Relaxed point defects in W4Se11In3 (P3)

Each is one defect in a periodic cell, named by the atoms that it adds and removes. Nearby atoms may have rearranged, and its site needn't be the most stable one. Unless it was free, the lattice is the bulk crystal's, which may come from another functional.

One In vacancy (In17Se66W24, charge +1), loosely relaxed in r2SCAN+rVV10:
107
Lattice="9.9736 5.7583 0 0 11.5165 0 0 0 22.0185" pbc="T T T"
Se 1.599 1.037 1.673
Se 3.263 3.911 1.673
Se 6.582 3.91 1.674
Se 1.598 6.789 1.67
Se 4.919 6.79 1.67
Se 8.245 6.786 1.669
Se 3.264 9.67 1.673
Se 6.586 9.672 1.668
Se 9.911 9.668 1.667
Se 4.921 12.549 1.676
Se 8.242 12.553 1.669
Se 9.914 15.433 1.669
W 3.261 1.995 3.332
W 1.597 4.865 3.325
W 4.919 4.874 3.33
W 8.244 4.867 3.326
W 6.581 7.749 3.32
W 3.259 7.751 3.328
W 9.904 7.752 3.325
W 1.604 10.634 3.327
W 4.924 10.63 3.329
W 8.253 10.632 3.321
W 6.581 13.509 3.333
W 9.904 13.512 3.318
Se 1.593 1.041 4.98
Se 3.261 3.914 4.993
Se 6.58 3.912 4.984
Se 1.586 6.787 4.966
Se 4.924 6.795 4.987
Se 8.24 6.783 4.975
Se 3.265 9.667 4.986
Se 6.597 9.67 4.967
Se 9.909 9.67 4.986
Se 4.92 12.546 4.993
Se 8.248 12.55 4.986
Se 9.92 15.43 4.974
Se 2.725 7.114 8.301
Se 2.281 11.249 8.304
Se 8.419 15.328 8.275
Se 8.947 7.628 8.368
Se 5.737 9.464 8.391
Se 5.417 5.206 8.632
In 0.331 7.904 8.56
Se 5.657 13.156 9.048
Se 2.213 3.641 9.071
Se 9.054 11.504 9.383
In 6.62 7.28 9.519
In 3.416 9.296 9.69
In 9.968 17.032 9.651
In 3.25 12.972 10.075
In 9.929 9.038 10.308
In 6.481 11.039 10.312
In 3.382 5.51 10.479
In 6.7 15.093 10.454
Se 0.956 9.027 11.124
Se 7.844 5.805 11.572
Se 4.727 7.636 11.607
Se 1.114 1.395 11.872
Se 4.266 11.132 11.88
In 9.455 12.223 11.911
Se 8.064 9.79 12.175
Se 4.578 3.801 12.468
Se 1.758 5.729 12.785
Se 7.635 13.796 12.769
In 2.575 8.49 13.504
In 9.628 15.878 13.51
In 5.822 5.92 13.778
In 2.15 3.12 14.001
In 8.836 7.473 13.96
In 5.662 9.39 13.989
In 5.162 12.897 14.05
Se 3.299 1.981 17.134
Se 1.629 4.868 17.108
Se 4.947 4.859 17.109
Se 8.275 4.867 17.103
Se 3.296 7.741 17.105
Se 6.62 7.747 17.118
Se 9.956 7.742 17.132
Se 1.632 10.627 17.104
Se 4.951 10.631 17.124
Se 8.278 10.622 17.097
Se 6.623 13.507 17.115
Se 9.943 13.504 17.096
W 1.64 1.018 18.78
W 3.288 3.905 18.772
W 6.617 3.909 18.765
W 1.632 6.787 18.761
W 4.956 6.782 18.763
W 8.282 6.782 18.768
W 3.29 9.661 18.765
W 6.621 9.666 18.767
W 9.942 9.669 18.764
W 4.964 12.548 18.779
W 8.285 12.541 18.76
W 9.942 15.423 18.755
Se 3.297 1.987 20.437
Se 1.626 4.871 20.424
Se 4.954 4.866 20.423
Se 8.281 4.865 20.421
Se 3.294 7.742 20.42
Se 6.617 7.744 20.423
Se 9.943 7.746 20.427
Se 1.628 10.614 20.426
Se 4.954 10.621 20.426
Se 8.279 10.626 20.422
Se 6.628 13.507 20.426
Se 9.943 13.505 20.416

One In vacancy (In17Se66W24, charge -1), relaxed in r2SCAN+rVV10:
107
Lattice="9.9736 5.7583 0 0 11.5165 0 0 0 22.0185" pbc="T T T"
Se 1.65 0.966 1.712
Se 3.319 3.843 1.713
Se 6.638 3.84 1.715
Se 1.649 6.719 1.713
Se 4.973 6.723 1.713
Se 8.298 6.715 1.71
Se 3.315 9.601 1.714
Se 6.642 9.602 1.712
Se 9.963 9.602 1.71
Se 4.977 12.477 1.715
Se 8.299 12.485 1.715
Se 9.968 15.358 1.714
W 3.315 1.924 3.367
W 1.653 4.797 3.367
W 4.98 4.805 3.37
W 8.302 4.796 3.368
W 3.308 7.682 3.368
W 6.637 7.681 3.365
W 9.955 7.684 3.364
W 1.655 10.564 3.369
W 4.977 10.556 3.369
W 8.305 10.565 3.366
W 6.635 13.439 3.374
W 9.962 13.439 3.37
Se 1.644 0.975 5.017
Se 3.323 3.843 5.026
Se 6.64 3.841 5.034
Se 1.648 6.711 5.022
Se 4.973 6.729 5.025
Se 8.296 6.712 5.019
Se -0.001 9.602 5.026
Se 3.315 9.599 5.031
Se 6.651 9.6 5.019
Se 9.964 9.6 5.03
Se 4.972 12.472 5.028
Se 8.299 12.483 5.032
Se 2.219 11.436 8.335
Se 8.856 7.678 8.431
Se 5.559 9.552 8.423
Se 2.183 3.773 8.543
Se 5.515 5.618 8.482
Se 2.189 7.567 8.483
Se 8.797 15.24 8.487
Se 5.536 13.377 8.558
Se 8.87 11.48 8.731
In -0.001 11.463 9.749
In 6.625 7.599 9.801
In 3.317 9.548 9.788
In 3.315 5.689 9.935
In 3.27 13.308 9.881
In 0.005 3.717 10.029
In 0.038 7.702 10.03
In 6.568 11.433 10.003
In 6.636 15.285 9.992
Se 1.14 9.658 11.61
Se 1.112 1.893 11.704
Se 7.768 5.847 11.679
Se 4.495 7.721 11.672
Se 4.439 11.497 11.703
Se 7.8 9.668 11.84
Se 4.452 3.911 11.866
Se 1.233 5.839 11.953
Se 7.747 13.602 12.003
In 5.592 5.865 13.605
In 2.292 7.93 13.597
In 5.531 9.56 13.647
In 9.071 15.568 13.613
In 2.202 3.684 13.661
In 8.86 7.646 13.653
In 8.915 11.582 13.675
In 5.385 13.351 13.669
Se 0.007 7.68 17.139
Se 6.655 7.68 17.148
Se 1.668 10.56 17.139
Se 3.329 13.436 17.148
Se 6.664 13.439 17.15
Se 0.016 1.921 17.158
Se 1.665 4.81 17.152
Se 4.987 4.792 17.152
Se 8.31 4.811 17.152
Se 3.342 7.677 17.154
Se 8.31 10.548 17.152
Se 4.989 10.567 17.154
W 0.007 3.842 18.808
W 3.326 3.838 18.807
W 1.671 6.725 18.806
W 4.999 6.713 18.809
W 8.319 6.726 18.81
W 0.005 9.601 18.797
W 3.33 9.6 18.805
W 6.649 9.597 18.811
W 1.674 12.473 18.811
W 4.996 12.484 18.808
W 8.323 12.473 18.803
W 6.656 15.357 18.808
Se 0.01 1.923 20.466
Se 1.666 4.806 20.464
Se 4.99 4.795 20.465
Se 8.318 4.802 20.462
Se 0.006 7.683 20.458
Se 3.334 7.68 20.462
Se 6.654 7.679 20.468
Se 1.665 10.553 20.461
Se 4.988 10.563 20.464
Se 8.315 10.557 20.464
Se 3.332 13.438 20.466
Se 6.662 13.437 20.463

One W vacancy (In18Se66W23, charge +2, atomic moments summing to 1.3 μB), relaxed in r2SCAN+rVV10:
107
Lattice="9.9736 5.7583 0 0 11.5165 0 0 0 22.0185" pbc="T T T"
Se 6.703 9.585 1.735
Se 8.315 12.46 1.741
Se 9.914 15.337 1.741
Se 1.601 0.937 1.792
Se 0.041 3.824 1.791
Se 6.593 3.827 1.807
Se 1.66 6.75 1.752
Se 8.258 6.702 1.75
Se 4.973 6.772 1.767
Se 3.322 9.636 1.767
Se 5.001 12.442 1.794
Se 3.344 3.796 1.94
W 8.279 4.794 3.429
W 1.663 4.891 3.448
W 9.886 7.638 3.427
W 3.307 7.719 3.426
W 6.644 7.706 3.435
W 1.584 10.532 3.4
W 5.069 10.533 3.397
W 8.327 10.56 3.425
W 9.96 13.436 3.417
W 4.982 4.906 3.462
W 6.7 13.395 3.451
Se 1.702 0.993 4.931
Se 4.963 12.526 4.983
Se 0.03 3.823 5.084
Se 6.618 3.836 5.095
Se 3.33 3.92 5.086
Se 8.27 6.701 5.105
Se 1.65 6.775 5.108
Se 4.967 6.809 5.118
Se 6.683 9.622 5.111
Se 3.321 9.667 5.054
Se 8.339 12.463 5.107
Se 9.944 15.353 5.085
Se 2.167 3.772 8.37
Se 5.534 5.663 8.411
Se 5.492 9.495 8.439
Se 2.175 11.41 8.385
Se 8.849 11.406 8.411
Se 5.535 13.332 8.365
Se 8.838 15.269 8.436
Se 2.191 7.624 8.451
Se 8.836 7.602 8.453
In 3.299 13.358 9.748
In 3.299 5.673 9.796
In 6.624 11.431 9.816
In 9.933 13.338 9.833
In 6.616 15.254 9.817
In 9.956 17.197 9.844
In 6.613 7.588 9.854
In 3.293 9.545 9.872
In 9.958 9.524 9.855
Se 4.48 3.923 11.627
Se 1.174 2.014 11.665
Se 1.168 5.84 11.687
Se 7.806 5.853 11.723
Se 4.477 7.764 11.726
Se 1.155 9.716 11.724
Se 7.808 9.704 11.704
Se 4.475 11.607 11.653
Se 7.791 13.516 11.683
In 2.294 3.867 13.575
In 5.556 5.793 13.574
In 2.228 7.731 13.582
In 8.922 7.748 13.563
In 5.581 9.665 13.571
In 2.272 11.616 13.595
In 8.909 11.585 13.594
In 5.525 13.501 13.565
In 8.897 15.383 13.588
Se 0.007 1.912 17.179
Se 1.658 4.799 17.177
Se 4.982 4.785 17.176
Se 8.307 4.797 17.18
Se 0 7.67 17.173
Se 3.333 7.671 17.18
Se 6.649 7.67 17.171
Se 1.657 10.542 17.176
Se 8.308 10.542 17.177
Se 4.984 10.556 17.179
Se 3.325 13.428 17.171
Se 6.657 13.428 17.177
W 0.004 3.831 18.834
W 3.321 3.829 18.831
W 1.665 6.714 18.833
W 4.993 6.705 18.833
W 8.314 6.715 18.833
W 3.326 9.592 18.834
W 6.646 9.588 18.833
W 1.668 12.465 18.831
W 4.99 12.473 18.832
W 8.316 12.464 18.833
W 6.647 15.347 18.833
W 9.97 15.346 18.834
Se 0.006 1.91 20.488
Se 1.665 4.793 20.49
Se 4.981 4.787 20.491
Se 0.001 7.67 20.488
Se 3.329 7.671 20.486
Se 6.649 7.67 20.488
Se 1.659 10.549 20.489
Se 8.311 10.545 20.486
Se 4.987 10.555 20.49
Se 3.325 13.429 20.488
Se 6.651 13.427 20.488
Se 8.307 16.31 20.487

One W vacancy (In18Se66W23, charge -2), relaxed in r2SCAN+rVV10:
107
Lattice="9.9736 5.7583 0 0 11.5165 0 0 0 22.0185" pbc="T T T"
Se 1.661 0.969 1.653
Se 3.325 3.847 1.657
Se 6.648 3.847 1.659
Se 1.659 6.722 1.658
Se 4.984 6.727 1.66
Se 8.311 6.725 1.652
Se 0.003 9.607 1.654
Se 3.322 9.606 1.655
Se 6.646 9.607 1.659
Se 9.97 9.601 1.654
Se 4.986 12.481 1.658
Se 8.31 12.485 1.66
W 3.324 1.928 3.313
W 1.659 4.801 3.315
W 4.985 4.808 3.317
W 8.311 4.805 3.314
W 3.319 7.687 3.316
W 6.648 7.686 3.314
W 9.969 7.685 3.313
W 1.662 10.567 3.314
W 4.983 10.563 3.319
W 8.311 10.565 3.316
W 6.644 13.444 3.317
W 9.971 13.446 3.315
Se 1.659 0.971 4.97
Se 3.327 3.846 4.973
Se 6.649 3.847 4.977
Se 1.657 6.72 4.97
Se 4.984 6.73 4.973
Se 8.309 6.72 4.97
Se 0.003 9.607 4.973
Se 3.321 9.604 4.979
Se 6.652 9.604 4.973
Se 9.972 9.602 4.977
Se 4.983 12.482 4.977
Se 8.309 12.487 4.973
Se 2.192 7.611 8.543
Se 2.206 3.739 8.596
Se 5.527 5.659 8.576
Se 8.838 7.629 8.554
Se 5.525 9.539 8.595
Se 8.833 11.445 8.616
Se 2.219 11.461 8.561
Se 8.819 15.272 8.588
Se 5.531 13.376 8.71
In 3.307 5.701 9.967
In 6.631 7.603 9.987
In 3.299 9.528 9.973
In 9.962 9.529 10.014
In 9.962 13.386 10.006
In 9.96 17.228 9.952
In 6.634 11.436 10.085
In 3.279 13.359 10.082
In 6.651 15.333 10.102
Se 1.173 5.814 11.801
Se 7.788 5.788 11.804
Se 4.463 7.723 11.846
Se 1.179 9.667 11.803
Se 1.076 1.966 11.864
Se 4.444 3.914 11.93
Se 7.783 9.667 11.876
Se 4.446 11.562 11.919
Se 7.816 13.497 11.973
In 5.607 5.823 13.746
In 8.986 11.528 13.749
In 8.987 15.418 13.747
In 2.188 3.855 13.759
In 2.186 7.745 13.753
In 5.588 9.576 13.768
In 5.486 13.472 13.829
In 2.196 11.569 13.886
In 8.821 7.716 14.038
Se 1.652 10.406 17.001
Se 1.667 4.743 17.141
Se 4.999 4.786 17.118
Se 8.324 4.842 17.085
Se 0.005 7.615 17.083
Se 3.336 7.593 17.069
Se 6.602 7.725 17.081
Se 9.956 7.706 17.068
Se 8.243 10.569 17.086
Se 6.718 13.475 17.089
Se 4.881 10.64 17.167
Se 3.347 13.436 17.199
W 8.289 6.788 18.725
W 3.23 9.466 18.741
W 9.897 9.596 18.743
W 9.961 15.321 18.688
W 3.359 3.861 18.808
W 1.679 6.681 18.755
W 4.999 6.72 18.755
W 6.605 9.625 18.754
W 8.321 12.467 18.759
W 5.057 12.639 18.773
W 6.698 15.377 18.758
Se 0.032 1.911 20.288
Se 1.687 10.558 20.268
Se 1.64 4.761 20.415
Se 5.043 4.825 20.426
Se 8.378 4.847 20.372
Se 3.33 7.616 20.432
Se 0.02 7.678 20.393
Se 6.63 7.716 20.412
Se 4.884 10.618 20.353
Se 8.261 10.566 20.422
Se 6.734 13.486 20.445
Se 3.46 1.999 20.479

One W vacancy (In18Se66W23, charge +1, atomic moments summing to 0.6 μB), relaxed in r2SCAN+rVV10:
107
Lattice="9.9736 5.7583 0 0 11.5165 0 0 0 22.0185" pbc="T T T"
Se 8.281 6.697 1.745
Se 3.335 9.641 1.741
Se 6.708 9.595 1.715
Se 1.576 12.394 1.7
Se 8.337 12.456 1.738
Se 9.893 15.315 1.746
Se 0.047 3.816 1.785
Se 6.574 3.828 1.817
Se 4.966 6.745 1.768
Se 1.65 6.76 1.757
Se 5.041 12.473 1.79
Se 3.307 3.788 1.917
W 1.586 10.571 3.329
W 8.268 4.791 3.425
W 1.683 4.874 3.418
W 9.917 7.637 3.435
W 3.306 7.733 3.412
W 6.647 7.714 3.405
W 5.079 10.528 3.397
W 8.332 10.559 3.417
W 6.714 13.395 3.427
W 9.958 13.431 3.43
W 4.952 4.891 3.506
Se 1.69 1.039 4.931
Se 4.933 12.493 4.94
Se 3.31 9.69 5.021
Se 0.045 3.83 5.07
Se 6.621 3.826 5.1
Se 8.261 6.71 5.078
Se 1.668 6.76 5.095
Se 4.978 6.844 5.094
Se 6.696 9.609 5.096
Se 8.333 12.458 5.108
Se 9.968 15.379 5.062
Se 3.379 3.991 5.153
Se 2.152 3.757 8.409
Se 5.519 5.662 8.405
Se 5.491 9.503 8.442
Se 2.18 11.408 8.41
Se 8.856 11.401 8.424
Se 5.522 13.334 8.371
Se 8.837 15.265 8.436
Se 2.19 7.624 8.462
Se 8.838 7.597 8.458
In 3.291 5.669 9.803
In 6.607 7.584 9.841
In 6.627 11.437 9.814
In 9.934 13.339 9.839
In 3.297 13.353 9.772
In 6.61 15.257 9.808
In 9.954 17.19 9.848
In 3.295 9.542 9.884
In 9.95 9.512 9.875
Se 4.485 3.929 11.642
Se 1.17 2.004 11.705
Se 1.165 5.845 11.707
Se 7.802 5.845 11.715
Se 4.483 7.765 11.724
Se 1.148 9.711 11.738
Se 7.806 9.703 11.711
Se 4.481 11.607 11.672
Se 7.788 13.512 11.682
In 2.301 3.873 13.581
In 5.565 5.801 13.587
In 2.235 7.731 13.597
In 8.897 7.738 13.574
In 5.585 9.658 13.583
In 2.282 11.597 13.608
In 8.9 11.592 13.597
In 5.536 13.505 13.571
In 8.885 15.379 13.594
Se 0.008 1.911 17.18
Se 1.659 4.799 17.178
Se 4.981 4.784 17.178
Se 8.306 4.799 17.181
Se 0 7.671 17.173
Se 3.333 7.67 17.181
Se 6.648 7.67 17.173
Se 1.656 10.542 17.178
Se 8.306 10.542 17.177
Se 4.982 10.557 17.181
Se 3.323 13.428 17.173
Se 6.656 13.428 17.178
W 0.003 3.831 18.833
W 3.32 3.83 18.834
W 1.664 6.714 18.834
W 4.991 6.704 18.834
W 8.313 6.716 18.834
W 3.324 9.591 18.835
W 6.645 9.588 18.834
W 1.666 12.464 18.835
W 4.989 12.474 18.834
W 8.315 12.464 18.832
W 6.647 15.347 18.834
W 9.969 15.346 18.835
Se 0.004 1.912 20.49
Se 1.662 4.793 20.493
Se 4.981 4.786 20.493
Se 0 7.669 20.489
Se 3.328 7.67 20.489
Se 6.648 7.67 20.491
Se 1.658 10.547 20.493
Se 8.311 10.546 20.487
Se 4.985 10.555 20.491
Se 3.323 13.429 20.492
Se 6.652 13.428 20.49
Se 8.306 16.31 20.49

One W vacancy (In18Se66W23, charge -1, atomic moments summing to 0.9 μB), loosely relaxed in r2SCAN+rVV10:
107
Lattice="9.9736 5.7583 0 0 11.5165 0 0 0 22.0185" pbc="T T T"
Se 1.657 0.971 1.669
Se 3.325 3.849 1.669
Se 6.646 3.849 1.675
Se 1.656 6.726 1.672
Se 4.98 6.73 1.676
Se 8.302 6.724 1.672
Se 0 9.61 1.671
Se 3.319 9.609 1.671
Se 6.643 9.609 1.676
Se 9.967 9.609 1.67
Se 4.982 12.484 1.673
Se 8.305 12.49 1.675
W 3.32 1.931 3.327
W 1.657 4.804 3.327
W 4.983 4.811 3.33
W 8.308 4.805 3.331
W 3.316 7.69 3.329
W 6.643 7.688 3.33
W 9.963 7.69 3.325
W 1.659 10.57 3.33
W 4.979 10.566 3.333
W 8.309 10.57 3.33
W 6.64 13.447 3.332
W 9.968 13.449 3.328
Se 1.654 0.977 4.98
Se 3.324 3.849 4.984
Se 6.645 3.848 4.992
Se 1.655 6.721 4.979
Se 4.979 6.732 4.989
Se 8.306 6.724 4.984
Se 0.002 9.608 4.989
Se 3.319 9.607 4.992
Se 6.65 9.608 4.985
Se 9.97 9.606 4.99
Se 4.979 12.484 4.99
Se 8.306 12.49 4.987
Se 2.177 7.589 8.476
Se 8.824 7.625 8.545
Se 2.187 11.432 8.493
Se 2.201 3.748 8.573
Se 5.535 5.614 8.601
Se 5.541 9.525 8.557
Se 8.807 11.438 8.628
Se 8.781 15.265 8.602
Se 5.53 13.363 8.702
In 3.296 5.711 9.946
In 3.287 9.506 9.883
In 9.95 17.219 9.923
In 0.002 7.628 9.965
In 6.617 7.588 9.962
In 9.957 9.522 9.983
In 3.257 13.319 9.989
In 6.608 11.409 10.081
In 6.631 15.291 10.148
Se 1.126 1.974 11.795
Se 1.169 5.827 11.774
Se 7.807 5.832 11.846
Se 4.442 7.715 11.758
Se 1.169 9.67 11.757
Se 7.787 9.673 11.928
Se 4.444 11.548 11.866
Se 4.477 3.923 12.014
Se 7.794 13.517 12
In 2.159 3.883 13.727
In 5.585 5.905 13.734
In 2.201 7.758 13.705
In 5.529 9.545 13.732
In 9.007 11.54 13.748
In 9.004 15.401 13.743
In 2.21 11.565 13.831
In 5.49 13.413 13.81
In 8.918 7.677 13.877
Se 1.654 10.386 16.953
Se 5.026 4.799 17.103
Se 8.356 4.865 17.128
Se 0.017 7.602 17.084
Se 3.339 7.592 17.068
Se 6.648 7.715 17.102
Se 4.937 10.608 17.106
Se 8.274 10.555 17.1
Se 3.414 13.451 17.111
Se 6.751 13.484 17.08
Se 1.666 4.71 17.193
Se 0.08 1.906 17.272
W 0.028 9.543 18.7
W 3.264 9.505 18.7
W 5.066 12.594 18.697
W 3.426 3.85 18.824
W 6.696 3.867 18.761
W 1.68 6.687 18.763
W 5.005 6.729 18.753
W 8.283 6.797 18.815
W 6.619 9.63 18.762
W 9.862 9.594 18.818
W 8.325 12.464 18.767
Se 1.677 10.623 20.217
Se 4.891 10.627 20.333
Se 3.382 1.993 20.387
Se 1.665 4.756 20.425
Se 5.066 4.848 20.437
Se 0.022 7.666 20.41
Se 3.329 7.658 20.412
Se 6.592 7.736 20.441
Se 6.688 13.475 20.427
Se 8.384 16.34 20.394
Se 9.839 7.759 20.533
Se 8.231 10.598 20.462

One Se vacancy (In18Se65W24, charge +2), relaxed in r2SCAN+rVV10:
107
Lattice="9.9736 5.7583 0 0 11.5165 0 0 0 22.0185" pbc="T T T"
Se 3.169 3.508 1.642
Se 1.507 6.388 1.648
Se 4.832 6.395 1.643
Se 8.16 6.393 1.648
Se 3.171 9.27 1.648
Se 6.498 9.266 1.648
Se 1.503 12.145 1.648
Se 4.833 12.142 1.641
Se 8.158 12.145 1.645
Se 6.5 15.029 1.638
Se 9.825 15.025 1.646
Se 9.822 9.267 1.651
W 1.509 4.47 3.305
W 4.834 4.472 3.289
W 6.495 7.347 3.304
W 3.168 7.351 3.301
W 9.819 7.35 3.309
W 1.508 10.228 3.306
W 4.836 10.226 3.302
W 8.157 10.226 3.303
W 3.169 13.101 3.294
W 6.49 13.11 3.294
W 9.818 13.108 3.303
W 8.164 15.989 3.296
Se 3.182 3.5 4.939
Se 8.147 12.149 4.946
Se 6.502 15.036 4.939
Se 1.507 6.392 4.96
Se 4.828 6.386 4.951
Se 8.157 6.387 4.963
Se 3.175 9.269 4.958
Se 6.498 9.264 4.961
Se 9.822 9.271 4.965
Se 1.51 12.148 4.963
Se 4.833 12.146 4.954
Se 9.821 15.026 4.962
Se 2.379 4.418 8.235
Se 5.751 14.016 8.268
Se 9.099 12.185 8.4
Se 5.788 6.533 8.538
Se 5.522 10.328 8.589
Se 9.067 8.038 8.718
Se 2.417 8.545 8.739
Se 9.306 16.134 8.881
In 0.191 4.431 9.734
In 6.83 4.406 9.687
In 3.434 6.325 9.682
In 3.699 2.81 9.866
In 6.893 12.195 9.869
In 6.799 8.508 9.951
In 0.157 8.175 10.072
In 3.688 10.022 10.503
In 9.805 6.423 10.74
Se 1.506 2.686 11.5
Se 4.778 4.68 11.53
Se 8.116 10.299 11.644
Se 4.629 12.364 11.597
Se 1.49 6.499 11.796
Se 7.916 14.184 11.76
Se 1.545 10.454 12.168
Se 5.078 8.517 12.307
Se 8.37 6.485 13.055
In 6.074 10.822 13.705
In 2.661 4.531 13.78
In 9.18 12.231 13.778
In 2.545 12.592 13.783
In 5.684 14.294 13.755
In 2.577 8.277 13.867
In 9.634 8.848 13.904
In 5.637 6.195 13.975
In 9.41 15.495 14.036
Se 1.532 4.432 17.105
Se 4.848 4.422 17.108
Se 3.199 7.295 17.107
Se 6.518 7.313 17.083
Se 9.845 7.309 17.081
Se 1.531 10.195 17.076
Se 4.847 10.187 17.082
Se 8.178 10.19 17.081
Se 3.205 13.078 17.115
Se 6.521 13.066 17.093
Se 9.851 13.067 17.098
Se 8.165 15.946 17.092
W 8.181 6.353 18.738
W 3.191 9.226 18.74
W 6.514 9.232 18.737
W 9.838 9.227 18.741
W 1.534 12.109 18.742
W 4.862 12.102 18.748
W 8.184 12.108 18.743
W 9.842 14.993 18.736
W 3.191 3.474 18.766
W 1.533 6.349 18.758
W 4.864 6.346 18.751
W 6.513 14.981 18.753
Se 1.519 4.43 20.414
Se 4.857 4.431 20.418
Se 3.197 7.312 20.408
Se 6.524 7.316 20.399
Se 9.842 7.308 20.397
Se 1.529 10.189 20.397
Se 4.852 10.183 20.4
Se 8.176 10.188 20.398
Se 3.195 13.061 20.41
Se 6.522 13.062 20.408
Se 9.84 13.076 20.403
Se 8.181 15.951 20.398

One Se vacancy (In18Se65W24, charge -1, atomic moments summing to 0.6 μB), relaxed in r2SCAN+rVV10:
107
Lattice="9.9736 5.7583 0 0 11.5165 0 0 0 22.0185" pbc="T T T"
Se 1.656 0.96 1.733
Se 3.325 3.83 1.729
Se 1.656 6.705 1.722
Se 4.981 6.714 1.724
Se 8.309 6.709 1.728
Se 3.321 9.592 1.722
Se 6.651 9.592 1.724
Se 9.97 9.586 1.729
Se 4.979 12.468 1.727
Se 8.304 12.471 1.724
Se 6.643 15.349 1.726
Se 9.972 15.35 1.722
W 1.659 4.786 3.382
W 4.984 4.796 3.384
W 3.312 7.675 3.377
W 6.645 7.673 3.378
W 9.965 7.671 3.392
W 4.985 10.546 3.38
W 1.661 10.553 3.379
W 8.311 10.553 3.382
W 3.321 13.43 3.389
W 6.64 13.43 3.381
W 9.968 13.429 3.376
W 8.307 16.304 3.381
Se 3.329 3.836 5.044
Se 1.653 6.703 5.032
Se 4.976 6.725 5.029
Se 8.3 6.702 5.039
Se 0.006 9.588 5.031
Se 3.321 9.591 5.042
Se 6.655 9.591 5.037
Se 9.971 9.592 5.049
Se 4.982 12.46 5.038
Se 8.305 12.477 5.037
Se 6.645 15.347 5.045
Se 1.658 12.469 5.052
Se 5.476 5.613 8.308
Se 2.198 7.681 8.439
Se 8.856 15.338 8.444
Se 8.859 7.651 8.487
Se 5.496 9.587 8.469
Se 8.816 11.373 8.512
Se 2.178 3.552 8.584
Se 5.323 13.277 8.582
In 6.553 7.54 9.726
In 3.289 5.636 9.793
In 2.935 12.754 9.788
In 9.93 13.361 9.784
In 6.56 15.269 9.826
In 3.24 9.66 9.919
In 0.079 11.482 9.922
In 9.943 9.516 10.016
In 6.609 11.451 9.977
Se 7.823 5.869 11.599
Se 4.471 7.81 11.594
Se 1.155 5.904 11.66
Se 7.845 13.543 11.654
Se 4.561 4.102 11.764
Se 1.171 9.749 11.909
Se 7.787 9.742 11.918
Se 1.148 2.165 12.044
Se 4.549 11.745 12.003
In 2.396 4.133 13.643
In 5.621 5.959 13.636
In 2.371 7.684 13.609
In 8.952 11.698 13.597
In 5.698 13.755 13.628
In 8.757 15.49 13.606
In 8.783 7.648 13.676
In 5.47 9.569 13.657
In 2.266 11.626 13.732
Se 0.021 1.904 17.145
Se 1.665 4.792 17.148
Se 4.993 4.779 17.138
Se 0.011 7.666 17.14
Se 3.343 7.662 17.149
Se 6.659 7.664 17.14
Se 1.664 10.529 17.148
Se 8.316 10.533 17.143
Se 4.994 10.552 17.148
Se 3.335 13.422 17.135
Se 6.67 13.418 17.148
Se 8.319 16.308 17.149
W 0.01 3.822 18.803
W 3.331 3.824 18.799
W 1.674 6.709 18.804
W 5.003 6.697 18.802
W 8.324 6.709 18.802
W 0.005 9.58 18.808
W 3.336 9.583 18.803
W 6.654 9.581 18.803
W 1.679 12.455 18.799
W 4.999 12.468 18.802
W 8.329 12.455 18.801
W 6.659 15.341 18.801
Se 0.016 1.902 20.458
Se 1.671 4.786 20.459
Se 4.994 4.779 20.458
Se 0.009 7.662 20.462
Se 3.34 7.662 20.46
Se 6.66 7.663 20.461
Se 1.671 10.54 20.461
Se 4.994 10.547 20.46
Se 8.319 10.537 20.46
Se 3.333 13.423 20.458
Se 6.664 13.421 20.458
Se 8.316 16.305 20.46
